Relaxed surfaces of Ca5Bi3O (I4/mcm)

Miller indices refer to the conventional cell with roughly a = 8.4 Å, c = 14.7 Å. A slab's termination, or an adsorbate's site, needn't be the most stable one. Unless it was free, the lattice is the bulk crystal's, which may come from another functional.

A (100) slab (12 Bi, 20 Ca and 4 O atoms), relaxed in RPBE:
36
Lattice="8.5533 0 0 0 14.888 0 0 0 21.8509" pbc="T T F"
Bi 5.112 0 7.353
Bi 3.441 7.444 7.353
Ca 2.83 2.433 7.747
Ca 5.723 5.011 7.747
Ca 5.723 9.877 7.747
Ca 2.83 12.455 7.747
Ca 8.139 0 8.733
Ca 0.414 7.444 8.733
O 4.277 3.722 8.754
O 4.277 11.166 8.754
Bi 0 3.722 8.88
Bi 0 11.166 8.88
Bi 2.743 0 9.959
Bi 5.81 7.444 9.959
Ca 5.383 2.232 10.059
Ca 3.17 5.212 10.059
Ca 3.17 9.676 10.059
Ca 5.383 12.656 10.059
Ca 1.106 2.232 11.791
Ca 7.447 5.212 11.791
Ca 7.447 9.676 11.791
Ca 1.106 12.656 11.791
Bi 7.02 0 11.892
Bi 1.534 7.444 11.892
Bi 4.277 3.722 12.971
Bi 4.277 11.166 12.971
Ca 3.863 0 13.118
O 0 3.722 13.097
Ca 4.691 7.444 13.118
O 0 11.166 13.097
Ca 7.107 2.433 14.104
Ca 1.447 5.011 14.104
Ca 1.447 9.877 14.104
Ca 7.107 12.455 14.104
Bi 0.836 0 14.498
Bi 7.718 7.444 14.498

A (100) slab with H added as an adsorbate (12 Bi, 20 Ca, 1 H and 4 O atoms), relaxed in RPBE with the first 18 atoms held:
37
Lattice="8.5533 0 0 0 14.888 0 0 0 21.8509" pbc="T T F"
Bi 5.112 0 6.103
Bi 3.441 7.444 6.103
Ca 2.83 2.433 6.497
Ca 5.723 5.011 6.497
Ca 5.723 9.877 6.497
Ca 2.83 12.455 6.497
Ca 8.139 0 7.483
O 4.277 3.722 7.504
Ca 0.414 7.444 7.483
O 4.277 11.166 7.504
Bi 0 3.722 7.63
Bi 0 11.166 7.63
Bi 2.743 0 8.709
Bi 5.81 7.444 8.709
Ca 5.383 2.232 8.809
Ca 3.17 5.212 8.809
Ca 3.17 9.676 8.809
Ca 5.383 12.656 8.809
Bi 7.083 0 10.368
Ca 1.161 2.112 10.632
Ca 7.433 5.024 10.635
Ca 7.433 9.862 10.634
Ca 1.157 12.778 10.631
Bi 1.492 7.444 10.732
Bi 4.398 3.798 11.707
Bi 4.399 11.091 11.707
Ca 4.727 7.442 11.809
O 0.01 3.56 11.926
O 0.009 11.328 11.924
Ca 4.159 14.884 12.107
Ca 7.197 1.986 12.925
Ca 1.525 4.764 12.901
Ca 1.526 10.125 12.9
Ca 7.197 12.9 12.925
Bi 8.037 7.444 13.12
Bi 1.267 14.886 13.366
H 5.913 -0.001 13.531

A (100) slab with H added as an adsorbate (12 Bi, 20 Ca, 1 H and 4 O atoms), relaxed in RPBE with the first 18 atoms held:
37
Lattice="8.5533 0 0 0 14.888 0 0 0 21.8509" pbc="T T F"
Bi 5.112 0 6.103
Bi 3.441 7.444 6.103
Ca 2.83 2.433 6.497
Ca 5.723 5.011 6.497
Ca 5.723 9.877 6.497
Ca 2.83 12.455 6.497
Ca 8.139 0 7.483
O 4.277 3.722 7.504
Ca 0.414 7.444 7.483
O 4.277 11.166 7.504
Bi 0 3.722 7.63
Bi 0 11.166 7.63
Bi 2.743 0 8.709
Bi 5.81 7.444 8.709
Ca 5.383 2.232 8.809
Ca 3.17 5.212 8.809
Ca 3.17 9.676 8.809
Ca 5.383 12.656 8.809
Ca 1.099 2.232 10.529
Ca 7.451 5.231 10.523
Ca 7.45 9.657 10.524
Ca 1.099 12.656 10.529
Bi 7.02 0 10.635
Bi 1.573 7.444 10.649
Bi 4.262 3.696 11.711
Bi 4.261 11.192 11.711
O 8.544 3.727 11.833
O 8.544 11.161 11.834
Ca 3.855 0 11.868
Ca 4.659 7.443 11.93
Ca 7.09 2.437 12.836
Ca 1.451 4.993 12.834
Ca 1.451 9.895 12.834
Ca 7.09 12.451 12.836
Bi 0.81 0 13.232
Bi 7.598 7.443 13.217
H 5.826 7.445 14.063

A (100) slab (12 Bi, 20 Ca and 4 O atoms), relaxed in RPBE with the first 18 atoms held:
36
Lattice="8.5533 0 0 0 14.888 0 0 0 21.8509" pbc="T T F"
Bi 5.112 0 6.103
Bi 3.441 7.444 6.103
Ca 2.83 2.433 6.497
Ca 5.723 5.011 6.497
Ca 5.723 9.877 6.497
Ca 2.83 12.455 6.497
Ca 8.139 0 7.483
O 4.277 3.722 7.504
Ca 0.414 7.444 7.483
O 4.277 11.166 7.504
Bi 0 3.722 7.63
Bi 0 11.166 7.63
Bi 2.743 0 8.709
Bi 5.81 7.444 8.709
Ca 5.383 2.232 8.809
Ca 3.17 5.212 8.809
Ca 3.17 9.676 8.809
Ca 5.383 12.656 8.809
Bi 6.978 0 10.534
Ca 1.114 2.121 10.537
Ca 1.115 12.771 10.54
Ca 7.487 5.121 10.561
Ca 7.486 9.768 10.561
Bi 1.536 7.444 10.726
Bi 4.439 3.783 11.729
Bi 4.44 11.107 11.731
Ca 4.771 7.443 11.83
Ca 3.942 0.001 11.908
O 0.073 3.638 11.851
O 0.07 11.254 11.856
Ca 7.262 2.247 12.871
Ca 1.595 4.826 12.858
Ca 1.596 10.063 12.858
Ca 7.261 12.641 12.873
Bi 8.071 7.444 13.156
Bi 1.148 0.003 13.43

A (100) slab (18 Bi, 30 Ca and 6 O atoms), relaxed in r2SCAN+rVV10:
54
Lattice="8.3445 0 0 0 14.5272 0 0 0 25.8525" pbc="T T F"
Bi 7.643 0 7.354
Bi 0.702 7.264 7.354
Ca 1.443 2.424 7.7
Ca 6.901 4.84 7.7
Ca 6.901 9.687 7.7
Ca 1.443 12.103 7.7
Ca 4.536 0 8.649
Ca 3.809 7.264 8.649
O 0 3.632 8.754
O 0 10.895 8.754
Bi 4.172 3.632 8.853
Bi 4.172 10.895 8.853
Bi 1.425 0 9.838
Bi 6.919 7.264 9.838
Ca 7.216 2.166 10.003
Ca 1.128 5.098 10.003
Ca 1.128 9.429 10.003
Ca 7.216 12.361 10.003
Bi 5.506 0 11.608
Bi 2.838 7.264 11.608
Ca 3.01 2.207 11.72
Ca 5.334 5.056 11.72
Ca 5.334 9.471 11.72
Ca 3.01 12.32 11.72
Ca 0 0 12.926
Bi 0 3.632 12.926
O 4.172 3.632 12.926
Ca 0 7.264 12.926
Bi 0 10.895 12.926
O 4.172 10.895 12.926
Ca 5.334 2.207 14.133
Ca 3.01 5.056 14.133
Ca 3.01 9.471 14.133
Ca 5.334 12.32 14.133
Bi 2.838 0 14.244
Bi 5.506 7.264 14.244
Ca 1.128 2.166 15.849
Ca 7.216 5.098 15.849
Ca 7.216 9.429 15.849
Ca 1.128 12.361 15.849
Bi 6.919 0 16.015
Bi 1.425 7.264 16.015
Bi 4.172 3.632 16.999
Bi 4.172 10.895 16.999
O 0 3.632 17.099
O 0 10.895 17.099
Ca 3.809 0 17.203
Ca 4.536 7.264 17.203
Ca 6.901 2.424 18.152
Ca 1.443 4.84 18.152
Ca 1.443 9.687 18.152
Ca 6.901 12.103 18.152
Bi 0.702 0 18.499
Bi 7.643 7.264 18.499

A (112) slab (18 Bi, 30 Ca and 6 O atoms), relaxed in r2SCAN+rVV10:
54
Lattice="9.3582 0 0 0 11.8009 0 0 0 28.7594" pbc="T T F"
Ca 0.609 5.896 7.718
O 4.657 2.83 7.811
Ca 2.587 2.459 7.927
Bi 8.778 3.138 8.044
Ca 5.907 1.244 8.515
Ca 5.691 4.58 8.469
Bi 7.688 7.287 9.421
Bi 7.711 10.436 9.486
Bi 2.985 6.078 9.82
Ca 4.886 8.921 9.816
Bi 3.068 11.726 9.948
Ca 1.183 9.025 9.976
Ca 0.026 1.262 10.906
Ca 9.31 4.648 11.116
Bi 6.517 2.961 11.263
Ca 3.246 2.938 11.574
O 1.053 2.936 11.936
Ca 5.813 0 12.096
Ca 5.795 5.915 12.102
O 1.038 8.896 12.126
Ca 8.219 8.895 12.496
Bi 5.006 8.844 12.942
Ca 2.118 7.19 13.015
Ca 2.124 10.59 13.049
Ca 0.93 2.914 14.164
Bi 8.457 0.003 14.38
Bi 3.778 1.297 14.38
Bi 3.778 4.647 14.38
Bi 8.457 5.914 14.38
Ca 6.625 2.914 14.596
Ca 5.438 7.19 15.744
Ca 5.431 10.59 15.71
Bi 2.549 8.844 15.818
Ca 8.694 8.895 16.263
O 6.517 8.896 16.633
Ca 1.742 0 16.664
Ca 1.76 5.915 16.657
O 6.502 2.936 16.823
Ca 4.31 2.938 17.185
Bi 1.039 2.961 17.497
Ca 7.603 4.648 17.644
Ca 7.53 1.262 17.853
Ca 6.372 9.025 18.783
Bi 4.487 11.726 18.812
Bi 4.571 6.078 18.939
Ca 2.669 8.921 18.943
Bi 9.225 7.287 19.339
Bi 9.202 10.436 19.274
Ca 1.648 1.244 20.244
Ca 1.864 4.58 20.29
Bi 8.135 3.138 20.716
Ca 4.968 2.459 20.832
O 2.898 2.83 20.948
Ca 6.947 5.896 21.041

A (101) slab (24 Bi, 40 Ca and 8 O atoms), relaxed in r2SCAN+rVV10:
72
Lattice="9.3582 0 0 -1.9175 14.9386 0 0 0 29.4916" pbc="T T F"
Ca 4.065 12.101 7.752
Ca 3.149 5.977 7.963
Ca -1.679 13.12 8.036
Bi 0.714 8.149 8.213
Bi 6.756 0.063 8.359
Ca 6.76 7.557 8.938
Bi 1.305 11.293 8.906
Ca 3.377 0.101 9.045
O 4.575 7.031 9.182
O -0.698 14.527 9.31
Bi 2.837 3.283 9.54
Bi 6.26 10.692 9.532
Ca 0.026 1.441 9.692
Ca 3.485 8.879 9.813
Bi 7.643 4.631 9.948
Ca 5.766 2.029 10.935
Ca 4.732 5.647 11.049
Ca -0.089 9.416 11.035
Ca -0.692 13.249 11.203
Ca 1.071 5.561 11.273
Ca 4.822 13.17 11.3
Bi 7.531 6.933 12.075
Bi 2.027 14.48 12.117
Ca 2.182 2.328 12.682
Ca 5.751 9.812 12.691
Bi 8.564 0.495 12.919
Bi 2.823 7.988 12.919
O 1.006 4.216 13.007
O 4.695 11.728 12.994
Ca 8.202 3.903 13.296
Ca 2.532 11.481 13.315
Bi 5.013 3.689 13.545
Bi -0.662 11.142 13.568
Ca 5.463 0.681 14.689
Ca -0.168 8.039 14.744
Ca 5.806 12.459 14.747
Ca 0.052 14.025 14.736
Ca 2.093 4.878 14.802
Ca 5.586 6.472 14.756
Bi 2.543 1.87 15.947
Bi 6.3 9.356 15.924
Ca 8.712 1.656 16.196
Ca 3.106 9.017 16.177
O 6.55 1.343 16.485
O 0.942 8.769 16.498
Bi 8.349 5.065 16.573
Bi 2.815 12.509 16.572
Ca 5.374 3.231 16.81
Ca -0.113 10.686 16.801
Bi 3.611 6.018 17.375
Bi 7.465 13.565 17.416
Ca 0.815 7.328 18.191
Ca 4.567 14.937 18.219
Ca 6.329 7.249 18.289
Ca 0.906 14.851 18.442
Ca 5.727 11.082 18.457
Ca 1.79 3.53 18.557
Bi -0.088 0.928 19.544
Ca 2.153 11.618 19.679
Ca 7.529 4.118 19.799
Bi 4.718 2.277 19.951
Bi -0.622 9.805 19.96
O 6.336 5.971 20.181
O 1.063 13.466 20.31
Ca 4.178 5.458 20.447
Bi 4.333 9.205 20.586
Ca -1.122 12.941 20.553
Bi 0.799 5.496 21.133
Bi 4.924 12.349 21.278
Ca 7.317 7.378 21.455
Ca 2.489 14.521 21.528
Ca 1.573 8.396 21.74

A (114) slab (24 Bi, 40 Ca and 8 O atoms), relaxed in r2SCAN+rVV10 with the first 30 atoms held:
72
Lattice="11.8009 0 0 5.9005 13.8572 0 0 0 27.3915" pbc="T T F"
Bi 14.751 8.629 11.525
Ca 8.851 12.758 11.611
Ca 7.139 3.929 11.79
Ca 10.563 3.929 11.79
Bi 5.9 0.686 12.149
Bi 11.801 0.686 12.149
Ca 5.9 7.615 12.149
Ca 11.801 7.615 12.149
Ca 13.039 11.3 12.509
Ca 16.463 11.3 12.509
Ca 2.95 2.471 12.687
Bi 8.851 6.601 12.774
Ca 8.851 9.842 13.406
Bi 4.709 5.102 13.696
Bi 12.992 5.102 13.696
O 8.851 12.031 13.696
O 14.751 12.031 13.696
Ca 8.851 0.362 13.986
Bi 8.851 3.604 14.618
Ca 14.751 7.733 14.704
Ca 7.139 12.762 14.883
Ca 10.563 12.762 14.883
Ca 5.9 2.59 15.242
Ca 11.801 2.59 15.242
Bi 5.9 9.519 15.242
Bi 11.801 9.519 15.242
Ca 7.139 6.275 15.601
Ca 10.563 6.275 15.601
Ca 14.751 11.304 15.78
Bi 2.95 1.576 15.866
Bi 8.825 0.353 7.609
O 7.957 8.668 7.861
Ca 8.739 10.623 8.054
Ca 5.912 8.443 8.287
Bi 8.842 13.845 8.33
Ca 8.859 3.666 8.589
Ca 12.988 8.629 8.955
Ca 5.826 12.926 9.129
Ca 11.897 12.877 9.058
Bi 6.055 5.434 9.178
Bi 11.721 5.604 9.168
Ca 1.235 2.526 9.44
Ca 4.686 2.471 9.446
Ca 8.888 7.443 9.427
Bi 14.812 11.449 9.411
Bi 10.72 10.16 10.487
Ca 8.852 0.924 10.642
O 2.962 3.19 10.557
O 8.863 3.099 10.661
Bi 6.949 10.236 10.683
Ca 3 5.416 10.773
Ca 2.9 4.789 16.619
O 8.838 7.105 16.73
Ca 8.85 9.281 16.75
Bi 16.653 13.826 16.708
O 14.739 7.015 16.835
Bi 6.981 0.045 16.904
Ca 13.016 7.734 17.945
Ca 8.813 2.762 17.965
Ca 4.665 7.679 17.951
Bi 8.79 12.613 17.981
Bi 5.981 4.6 18.223
Bi 11.647 4.771 18.214
Ca 5.975 11.136 18.263
Ca 11.705 11.185 18.333
Ca 4.713 1.575 18.437
Ca 8.843 6.539 18.802
Ca 11.789 1.762 19.104
Bi 14.76 10.217 19.062
Ca 14.863 13.439 19.337
O 9.744 1.537 19.53
Bi 8.876 9.852 19.783

A (312) slab (30 Bi, 50 Ca and 10 O atoms), relaxed in r2SCAN+rVV10:
90
Lattice="9.3582 0 0 3.835 21.7912 0 0 0 27.4209" pbc="T T F"
Bi 8.645 6.011 7.727
Ca 1.693 4.063 7.889
Ca 1.073 0.29 8.035
Bi 8.374 12.341 8.098
Ca 7.769 9.232 8.305
Ca 5.171 12.486 8.582
O 0.805 2.285 8.745
Ca 2.019 7.731 8.721
Bi 5.759 15.747 8.739
Bi 11.382 21.144 8.774
Bi 4.604 3.177 9.034
Ca 4.145 18.657 9.013
Ca 7.99 2.658 9.06
O 3.176 12.942 9.094
Ca 5.806 6.259 9.326
Ca 11.059 11.536 9.523
Bi 4.808 9.4 9.89
Ca 2.992 14.77 10.096
Ca 8.544 15 10.103
Bi 6.557 20.53 10.211
Ca 9.525 18.839 10.319
Bi 2.868 5.278 10.597
Ca 1.919 2.112 10.769
Bi 9.615 8.984 10.875
Ca 5.455 0.614 11.056
Ca 8.885 5.751 11.054
O 8.593 16.996 11.125
Ca 7.75 11.545 11.194
O 6.708 6.054 11.289
Bi 5.804 14.142 11.457
Ca 6.429 17.382 11.534
Bi 12.417 17.669 11.683
Ca 12.893 21.006 11.861
Ca 5.571 4.399 12.21
Bi 8.404 2.594 12.468
Ca 6.755 7.945 12.454
Ca 2.976 8.059 12.498
Bi 10.408 13.468 12.515
Ca 4.041 11.568 12.617
Ca 9.619 16.813 13.074
Bi 10.08 20.112 13.283
Bi 3.706 1.989 13.399
Ca 6.84 20.535 13.548
O 3.019 9.931 13.636
Ca 1.918 4.505 13.71
Ca 3.835 15.4 13.71
O 4.651 20.87 13.785
Ca 10.188 10.266 13.873
Bi 9.487 7.02 14.022
Bi 6.949 10.689 14.138
Ca 7.409 13.988 14.347
Ca 3.629 19.233 14.804
Ca 0.859 0.95 14.923
Bi 6.621 17.333 14.905
Ca 6.439 1.065 14.967
Bi 4.79 6.416 14.953
Ca 7.622 4.61 15.211
Ca 4.135 9.795 15.56
Bi 4.611 13.132 15.737
Ca 10.599 13.419 15.887
Bi 11.224 16.659 15.964
O 6.486 2.956 16.132
Ca 9.279 19.256 16.226
O 8.435 13.805 16.295
Ca 4.308 3.259 16.367
Ca 7.739 8.395 16.365
Bi 3.578 0.026 16.546
Ca 1.916 6.898 16.652
Bi 0.967 3.731 16.824
Ca 7.503 11.962 17.102
Bi 10.471 10.271 17.21
Ca 8.485 15.801 17.318
Ca 4.678 16.031 17.325
Bi 12.221 21.401 17.531
Ca 5.97 19.265 17.898
Ca 7.387 2.751 18.095
O 4.495 17.859 18.327
Bi 8.589 5.833 18.387
Ca 5.204 6.351 18.361
Ca 3.525 12.144 18.408
Bi 5.646 9.657 18.646
Ca 1.816 1.279 18.7
O 3.03 6.725 18.676
Bi 11.269 15.054 18.682
Ca 11.857 18.315 18.839
Ca 9.26 21.569 19.116
Bi 8.654 18.46 19.323
Ca 2.762 8.719 19.386
Ca 2.142 4.946 19.532
Bi 4.548 2.999 19.693

A (314) slab (30 Bi, 50 Ca and 10 O atoms), relaxed in r2SCAN+rVV10:
90
Lattice="9.3582 0 0 -1.9175 25.3169 0 0 0 25.6939" pbc="T T F"
O 4.585 2.259 7.768
Ca 5.688 0.476 7.861
Ca 2.48 2.136 7.996
Bi 4.74 21.864 7.963
Ca -1.273 22.165 8.003
Bi 8.645 2.4 8.054
Bi 0.936 8.585 8.539
Ca 0.176 5.392 8.638
Ca 3.559 6.986 8.577
Ca 4.2 18.292 8.626
Bi 1.863 13.345 8.757
Bi 6.579 11.983 8.885
Bi 0.801 24.378 8.929
Ca 5.733 3.573 9.019
Ca 7.008 8.788 9.228
Ca 3.695 10.381 9.385
O 4.804 8.43 9.52
Ca -0.94 14.527 9.63
O -1.035 20.863 9.682
Ca 4.757 14.404 9.778
Bi 1.938 16.256 9.91
Ca -0.043 18.913 9.902
Bi 2.89 20.51 10.289
Ca 7.324 25.245 10.384
Ca 0.057 11.109 10.472
Ca 6.259 20.664 10.475
Bi 2.845 4.607 10.656
Bi 6.535 17.243 10.682
Ca 3.604 23.541 10.736
Bi 7.415 5.742 10.866
Bi 6.367 1.233 11.069
Ca 0.097 22.141 11.229
Ca 3.119 1.172 11.531
Ca -0.192 2.998 11.539
Ca 0.966 7.437 11.74
Ca 4.869 7.66 11.677
O 0.926 1.129 11.907
O 4.634 13.814 11.896
Ca 2.446 13.629 12.025
Ca 5.808 11.893 12.051
Bi 7.602 9.206 12.347
Ca 3.626 17.93 12.403
Bi -0.752 13.506 12.721
Ca 5.638 3.844 12.847
Bi 2.851 10.232 12.765
Ca 0 16.502 12.847
Bi 6.507 22.773 12.928
Bi 0.752 19.498 12.973
Ca 5.732 15.075 13.291
Bi 1.756 23.798 13.347
Ca 3.55 21.111 13.643
Ca 6.913 19.375 13.669
O 0.992 6.558 13.787
O 4.724 19.19 13.798
Ca 6.407 0.028 14.017
Ca 0.951 0.25 13.954
Ca 2.11 4.69 14.155
Ca 8.156 6.516 14.162
Ca -0.097 10.863 14.464
Bi 4.909 6.455 14.625
Bi 3.86 1.946 14.828
Bi 8.431 3.081 15.038
Ca 5.754 9.464 14.958
Bi 2.823 15.761 15.012
Ca 3.1 12.341 15.219
Ca -0.057 21.896 15.222
Ca 2.034 7.759 15.31
Bi 6.468 12.495 15.405
Ca 0.043 14.092 15.792
Bi 7.42 16.748 15.784
Ca 4.601 18.601 15.915
O 1.035 12.141 16.012
Ca 0.94 18.477 16.064
O 4.554 24.575 16.174
Ca 5.663 22.623 16.309
Ca 2.35 24.217 16.466
Ca 5.542 4.114 16.675
Bi 8.557 8.626 16.765
Bi 2.779 21.022 16.809
Bi 7.495 19.66 16.937
Ca 7.716 0.702 17.117
Ca 1.742 2.296 17.056
Ca 5.159 14.713 17.067
Bi -0.936 24.419 17.155
Bi 2.631 5.287 17.64
Ca 8.795 5.552 17.698
Ca 1.273 10.84 17.691
Bi 4.618 11.141 17.731
Ca 5.588 7.211 17.833
O 6.691 5.428 17.926

A (213) slab (24 Bi, 40 Ca and 8 O atoms), relaxed in r2SCAN+rVV10 with the first 32 atoms held:
72
Lattice="9.3582 0 0 3.7203 18.2843 0 0 0 26.1045" pbc="T T F"
Bi 2.819 5.139 11.205
O 4.679 14.281 11.205
Ca 9.235 0.272 11.403
Bi 7.498 6.292 11.503
Ca 5.761 12.403 11.627
Ca 11.876 14.168 11.64
Bi 6.389 1.941 11.788
Ca 4.682 8.016 11.864
Ca 9.358 17.137 11.944
Ca 10.314 7.974 12.023
Bi 8.607 14.049 12.1
Ca 3.12 1.822 12.247
Ca 9.235 3.587 12.261
Bi 7.498 9.698 12.384
Ca 5.761 15.718 12.485
O 0.959 1.709 12.683
Bi 2.819 10.851 12.683
Ca 5.638 4.565 13.422
O 10.317 7.421 14.161
Bi 12.177 16.564 14.161
Ca 9.235 11.697 14.359
Bi 7.498 17.717 14.459
Ca 2.041 5.544 14.583
Ca 8.156 7.309 14.596
Bi 6.389 13.365 14.744
Ca 0.961 1.156 14.82
Ca 5.638 10.278 14.9
Ca 6.594 1.115 14.979
Bi 4.887 7.19 15.056
Ca 3.12 13.246 15.203
Ca 9.235 15.011 15.217
Bi 3.778 2.839 15.34
Ca 4.066 18.187 7.723
Bi 11.123 13.462 8.36
O 4.732 2.79 8.453
Bi 6.519 12.072 8.489
Bi 8.82 2.696 8.562
Bi 10.216 8.778 8.632
Ca 5.775 0.951 8.709
Ca 3.463 7.187 8.726
Ca 2.666 2.718 8.784
Ca 8.318 14.747 8.965
Ca 4.691 14.589 9.076
Ca 9.494 5.736 9.151
Bi 11.227 16.461 9.194
Ca 6.912 9.018 9.326
Ca 3.62 10.587 9.353
Ca 5.925 4.115 9.635
O 4.718 8.619 9.638
Bi 6.546 17.649 9.658
Ca 9.373 11.423 10.329
Bi 8.434 3.981 15.639
Ca 2.002 8.798 15.615
O 10.335 13.126 15.589
Ca 5.676 15.96 16.58
Bi 8.388 9.811 16.981
O 6.571 0.477 17.196
Ca 5.57 5.086 17.251
Bi 3.775 10.979 17.54
Ca 11.399 16.777 17.525
Ca 4.394 0.064 17.555
Ca 1.768 3.406 17.696
Ca 10.322 12.619 17.725
Ca 6.675 12.549 17.88
Bi 2.609 6.358 18.001
Ca 7.843 1.911 18.098
Ca 5.521 8.273 18.13
Bi 1.086 0.336 18.185
Ca 8.79 6.822 18.26
Bi 8.523 15.286 18.326
O 6.706 6.503 18.374
Bi 3.889 13.96 18.39

A (314) slab (30 Bi, 50 Ca and 10 O atoms), relaxed in r2SCAN+rVV10 with the first 36 atoms held:
90
Lattice="9.3582 0 0 -1.9175 25.3169 0 0 0 26.7613" pbc="T T F"
Bi 1.86 16.22 11.349
Ca 7.317 25.132 11.408
Bi 2.969 20.575 11.574
Bi 2.819 4.672 11.78
Ca 0 11.002 11.78
Bi 6.539 17.331 11.78
Ca 3.72 23.66 11.78
Bi 6.389 1.428 11.985
Bi 7.498 5.783 12.21
Ca 0.123 22.188 12.151
Ca 3.12 1.256 12.428
Ca -0.123 3.007 12.647
O 0.959 1.093 12.847
Ca 4.682 7.452 12.77
O 4.679 13.752 12.847
Ca 0.956 7.393 12.924
Ca 5.761 11.838 13.047
Ca 2.518 13.589 13.266
Bi 7.498 9.063 13.483
Ca 3.597 17.975 13.543
Bi -0.751 13.417 13.709
Ca 5.638 3.844 13.914
Bi 2.819 10.173 13.914
Ca 0 16.502 13.914
Bi 6.539 22.831 13.914
Bi 0.751 19.587 14.12
Ca 5.761 15.03 14.286
Bi 1.86 23.942 14.345
Ca 6.841 19.415 14.562
Ca 3.597 21.167 14.782
Ca 0.961 0.295 14.905
O 0.959 6.594 14.982
O 4.679 19.253 14.982
Ca 6.594 0.235 15.058
Ca 2.041 4.68 15.182
Ca 8.156 6.431 15.401
Ca 0.304 0.02 7.8
Ca 5.827 0.766 8.845
O 4.763 2.629 8.774
Bi 8.82 2.714 8.856
Ca -0.694 22.026 8.869
Bi 5.743 23.242 8.953
Ca 2.693 2.599 9.11
Ca 3.462 7.026 9.568
Bi 0.864 8.651 9.672
Bi 0.922 24.613 9.71
Ca 0.148 5.584 9.805
Bi 6.517 11.915 9.901
Bi 1.728 13.363 10.003
Ca 3.993 18.122 9.993
Ca 5.947 3.835 10.073
Ca 6.906 8.795 10.359
O 4.718 8.346 10.631
Ca 3.604 10.331 10.58
O -0.928 20.876 10.642
Ca -1.076 14.507 10.689
Ca 4.674 14.339 10.781
Ca 0.002 18.915 11.084
Ca 6.258 20.946 11.192
Ca 0.006 10.811 15.643
Bi 4.875 6.31 15.713
Bi 3.821 1.838 15.765
Bi 2.804 15.734 15.892
Bi 8.451 2.984 16.059
Ca 5.725 9.423 16.11
Bi 6.677 12.557 16.183
Ca 0.034 21.906 16.261
Ca 2.084 7.78 16.571
Bi 7.485 16.811 16.629
Ca 3.238 12.298 16.683
Ca 0.119 14.127 16.837
Ca 4.685 18.467 17.022
Ca 1.017 18.388 17.108
O 1.065 12.154 17.204
O 4.653 24.611 17.174
Ca 5.76 22.61 17.305
Ca 2.474 24.169 17.496
Ca 5.614 3.985 17.73
Bi 7.589 19.7 17.812
Bi 8.456 8.512 17.89
Bi 2.865 21.04 17.899
Ca 1.75 2.14 18.079
Ca 7.813 0.634 18.24
Bi -0.858 24.367 18.155
Bi 2.665 5.036 18.617
Bi 3.939 9.909 18.646
Ca 8.818 5.501 18.901
Ca 5.546 7.083 18.933
Ca 0.985 10.782 18.909
O 6.725 5.268 19.001
